Relaxed structures: P63/mmc NbSe2(0001) on P63/mmc Pm(0001)

13 cells of NbSe2(0001) on 12 of Pm(0001), with [2-750] along [1-100]; the film is strained by +1.5% and +1.5% in the plane and −0.9% along its normal. The learned potential PET-MAD placed the film on the substrate, for up to three pairs of terminations. DFT then relaxed up to 6 Å on each side of the interface, with the rest of the substrate held and the rest of the film rigid, and the same atoms of each slab alone.

The interface (26 Nb, 48 Pm and 52 Se atoms), relaxed in r2SCAN+rVV10:
126
Lattice="0 12.6803 0 -10.9814 -6.3401 0 0 0 34.56" pbc="T T F"
Pm -10.966 -4.234 6.938
Pm -9.136 -1.064 6.938
Pm -5.476 -1.063 6.938
Pm -10.966 2.107 6.938
Pm -7.306 2.107 6.938
Pm -3.645 2.107 6.938
Pm -9.136 5.277 6.938
Pm -5.476 5.277 6.938
Pm -1.815 5.277 6.938
Pm -7.306 8.447 6.938
Pm -3.645 8.447 6.938
Pm -1.815 11.617 6.938
Pm -9.132 -3.179 9.796
Pm -10.962 -0.009 9.796
Pm -7.302 -0.009 9.796
Pm -3.641 -0.009 9.796
Pm -9.132 3.161 9.796
Pm -5.472 3.161 9.796
Pm -1.811 3.161 9.796
Pm -10.962 6.331 9.796
Pm -7.302 6.331 9.796
Pm -3.641 6.331 9.796
Pm -5.472 9.501 9.796
Pm -1.811 9.501 9.796
Pm -10.934 -4.281 12.692
Pm -9.126 -1.072 12.749
Pm -1.797 -1.03 12.717
Pm -7.246 2.062 12.666
Pm -3.497 2.175 12.741
Pm -9.176 5.15 12.707
Pm -1.777 5.397 12.667
Pm -7.421 8.392 12.668
Pm -0.02 8.488 12.73
Pm -3.702 8.578 12.692
Pm -5.425 -1.035 12.756
Pm -5.447 5.311 13.316
Pm -9.707 -2.963 15.729
Pm -3.721 -1.549 15.722
Pm -7.146 -0.476 15.734
Pm -10.532 0.474 15.728
Pm -1.33 0.979 15.715
Pm -8.831 6.432 15.728
Pm -0.348 10.276 15.726
Pm -4.713 1.88 15.768
Pm -7.915 3.083 15.773
Pm -2.264 4.355 15.794
Pm -2.85 7.716 15.756
Pm -6.204 8.651 15.76
Se -10.27 -4.887 17.923
Se -7.707 -2.468 17.882
Se -1.798 -0.987 17.942
Se -5.172 -0.035 17.934
Se -8.547 0.992 17.891
Se -9.399 4.404 17.947
Se -0.139 4.867 17.891
Se -6.853 6.78 17.941
Se -0.945 8.292 17.928
Se -4.318 9.241 17.947
Se -2.666 2.413 17.959
Se -5.992 3.44 17.953
Se -3.537 5.848 17.96
Nb -9.692 -2.924 19.589
Nb -3.77 -1.485 19.63
Nb -7.164 -0.507 19.592
Nb -10.515 0.474 19.593
Nb -1.242 0.966 19.632
Nb -4.64 1.928 19.627
Nb -7.979 2.917 19.611
Nb -2.091 4.391 19.614
Nb -8.838 6.357 19.618
Nb -2.911 7.781 19.624
Nb -6.319 8.758 19.606
Nb -0.387 10.235 19.627
Nb -5.465 5.357 19.653
Se -10.252 -4.862 21.238
Se -7.726 -2.447 21.219
Se -5.202 -0.027 21.24
Se -8.556 0.962 21.222
Se -2.656 2.432 21.247
Se -9.395 4.389 21.239
Se -0.107 4.874 21.223
Se -0.935 8.273 21.239
Se -4.341 9.246 21.242
Se -1.801 -0.987 21.256
Se -6.032 3.396 21.261
Se -3.481 5.845 21.262
Se -6.88 6.834 21.255
Se -8.288 -4.39 24.267
Se -5.754 -1.951 24.267
Se -9.133 -0.976 24.267
Se -3.22 0.487 24.267
Se -6.599 1.463 24.267
Se -9.978 2.438 24.267
Se -0.686 2.926 24.267
Se -4.065 3.901 24.267
Se -7.444 4.877 24.267
Se -10.822 5.852 24.267
Se -1.53 6.34 24.267
Se -4.909 7.315 24.267
Se -2.375 9.754 24.267
Nb -9.696 -2.929 25.897
Nb -3.782 -1.466 25.897
Nb -7.161 -0.491 25.897
Nb -10.54 0.485 25.897
Nb -1.248 0.973 25.897
Nb -4.627 1.948 25.897
Nb -8.006 2.923 25.897
Nb -2.093 4.386 25.897
Nb -5.472 5.362 25.897
Nb -8.851 6.337 25.897
Nb -2.938 7.8 25.897
Nb -6.317 8.776 25.897
Nb -0.404 10.239 25.897
Se -8.29 -4.394 27.546
Se -5.756 -1.955 27.546
Se -9.135 -0.98 27.546
Se -3.222 0.484 27.546
Se -6.601 1.459 27.546
Se -9.98 2.434 27.546
Se -0.688 2.922 27.546
Se -4.067 3.897 27.546
Se -7.445 4.873 27.546
Se -10.824 5.848 27.546
Se -1.532 6.336 27.546
Se -4.911 7.311 27.546
Se -2.377 9.75 27.546

The strained slab of P63/mmc NbSe2(0001) alone (26 Nb and 52 Se atoms), relaxed in r2SCAN+rVV10:
78
Lattice="0 12.6803 0 -10.9814 -6.3401 0 0 0 23.04" pbc="T T F"
Se -10.137 -3.911 6.724
Se -7.603 -1.473 6.724
Se -1.69 -0.01 6.724
Se -5.069 0.966 6.724
Se -8.447 1.941 6.724
Se -2.534 3.404 6.724
Se -5.913 4.38 6.724
Se -9.292 5.355 6.724
Se 0 5.843 6.724
Se -3.379 6.818 6.724
Se -6.758 7.794 6.724
Se -0.845 9.257 6.724
Se -4.224 10.232 6.724
Nb -6.194 -2.936 8.381
Nb -9.573 -1.961 8.381
Nb -3.66 -0.498 8.381
Nb -7.039 0.478 8.381
Nb -10.418 1.453 8.381
Nb -1.126 1.941 8.381
Nb -4.505 2.916 8.381
Nb -7.884 3.892 8.381
Nb -1.971 5.355 8.381
Nb -5.349 6.33 8.381
Nb -8.728 7.305 8.381
Nb -2.815 8.768 8.381
Nb -0.281 11.207 8.381
Se -10.139 -3.909 10.019
Se -7.605 -1.47 10.019
Se -1.692 -0.007 10.019
Se -5.071 0.969 10.019
Se -8.45 1.944 10.019
Se -2.536 3.407 10.019
Se -5.915 4.382 10.019
Se -9.294 5.358 10.019
Se -0.002 5.846 10.019
Se -3.381 6.821 10.019
Se -6.76 7.796 10.019
Se -0.847 9.259 10.019
Se -4.226 10.235 10.019
Se -10.702 -5.855 12.987
Se -8.168 -3.417 12.987
Se -5.633 -0.978 12.987
Se -9.012 -0.003 12.987
Se -3.099 1.46 12.987
Se -6.478 2.436 12.987
Se -9.857 3.411 12.987
Se -0.565 3.899 12.987
Se -3.944 4.874 12.987
Se -7.323 5.85 12.987
Se -1.41 7.313 12.987
Se -4.789 8.288 12.987
Se -2.255 10.727 12.987
Nb -6.196 -2.931 14.617
Nb -9.575 -1.956 14.617
Nb -3.662 -0.493 14.617
Nb -7.041 0.483 14.617
Nb -10.42 1.458 14.617
Nb -1.128 1.946 14.617
Nb -4.507 2.921 14.617
Nb -7.886 3.897 14.617
Nb -1.972 5.36 14.617
Nb -5.351 6.335 14.617
Nb -8.73 7.311 14.617
Nb -2.817 8.774 14.617
Nb -0.283 11.212 14.617
Se -10.704 -5.859 16.266
Se -8.17 -3.42 16.266
Se -5.636 -0.982 16.266
Se -9.014 -0.006 16.266
Se -3.101 1.457 16.266
Se -6.48 2.432 16.266
Se -9.859 3.408 16.266
Se -0.567 3.895 16.266
Se -3.946 4.871 16.266
Se -7.325 5.846 16.266
Se -1.412 7.309 16.266
Se -4.791 8.285 16.266
Se -2.257 10.723 16.266
